Relaxed structures: In0.625Ga0.375As0.6875P0.3125/In0.5Al0.5As0.375P0.625 on InP(001)

Each layer is strained to the substrate's lattice, and an alloy is one quasirandom cell.

A superlattice of the two layers (Al10As25Ga9In29P23), relaxed in r2SCAN:
96
Lattice="8.3226 0 0 0 8.3226 0 0 0 34.2443" pbc="T T T"
Ga 0.031 4.158 0.638
Ga 0.035 8.318 0.635
Ga 4.148 4.178 0.676
In 4.151 8.3 0.744
As 2.072 4.143 2.028
As 6.267 4.168 1.982
As 1.948 0.01 2.139
As 6.395 8.314 2.101
In 6.308 2.123 3.625
In 1.995 6.203 3.619
In 6.346 6.196 3.62
In 2.032 2.113 3.667
As 4.166 6.252 5.041
As 4.176 2.061 5.146
P 0.013 6.139 5.197
As 0 2.184 5.309
In 4.122 4.205 6.629
Ga 0.047 4.266 6.635
In 0.001 8.228 6.671
In 4.164 8.267 6.677
P 1.975 4.282 8.034
As 6.349 4.277 8.031
P 2.083 8.205 8.144
P 6.241 8.199 8.146
In 2.028 2.114 9.42
In 6.284 2.07 9.45
Ga 2.084 6.211 9.46
Ga 6.227 6.245 9.498
P 4.151 6.142 10.74
As 4.15 2.192 10.911
As 8.322 6.253 10.877
As 0.003 2.067 11.049
Ga 4.16 4.263 12.216
In 4.155 8.239 12.22
Ga 8.314 4.203 12.287
Ga 8.321 8.28 12.333
As 2.09 4.216 13.593
As 6.221 4.207 13.612
As 2.014 8.292 13.709
As 6.3 8.302 13.725
In 2.094 2.124 15.166
In 6.212 2.129 15.22
In 2.04 6.218 15.267
In 6.271 6.215 15.283
As 0.019 2.092 16.733
As 4.122 2.176 16.814
P 0.003 6.241 16.757
As 4.145 6.159 16.808
In 0.057 4.208 18.249
Al 4.092 4.18 18.234
In 0.026 8.286 18.258
In 4.128 8.317 18.291
As 6.126 4.159 19.592
P 6.248 0.005 19.692
P 2.191 4.265 19.671
P 2.067 8.233 19.799
In 2.1 2.128 21.113
Al 2.109 6.209 21.08
In 6.202 6.256 21.14
In 6.214 2.07 21.151
P 0.117 6.131 22.411
P 4.027 6.247 22.52
P 4.146 2.078 22.64
P 0.003 2.184 22.562
Al 4.162 4.195 23.803
Al 8.313 4.206 23.813
In 0.079 8.273 23.84
Al 4.082 8.294 23.81
P 6.226 4.282 25.046
As 2.088 4.165 25.164
As 6.119 8.209 25.159
P 2.213 8.31 25.269
Al 2.125 2.055 26.49
In 6.196 2.155 26.501
Al 6.155 6.165 26.511
Al 2.162 6.254 26.515
As 0.002 6.26 27.721
As 0.115 2.05 27.858
P 4.15 6.129 27.868
As 4.037 2.18 28.003
In 0.101 4.205 29.308
Al 4.072 4.246 29.341
In 4.14 8.235 29.357
In 0.031 8.265 29.395
As 6.164 4.174 30.634
P 2.175 4.297 30.795
P 6.235 8.307 30.79
P 2.099 8.192 30.896
In 2.108 2.109 32.17
In 6.235 2.089 32.199
Al 2.095 6.214 32.23
In 6.253 6.229 32.233
P 0.019 2.085 33.636
P 0.112 6.228 33.6
P 4.069 6.151 33.583
P 4.163 2.167 33.655
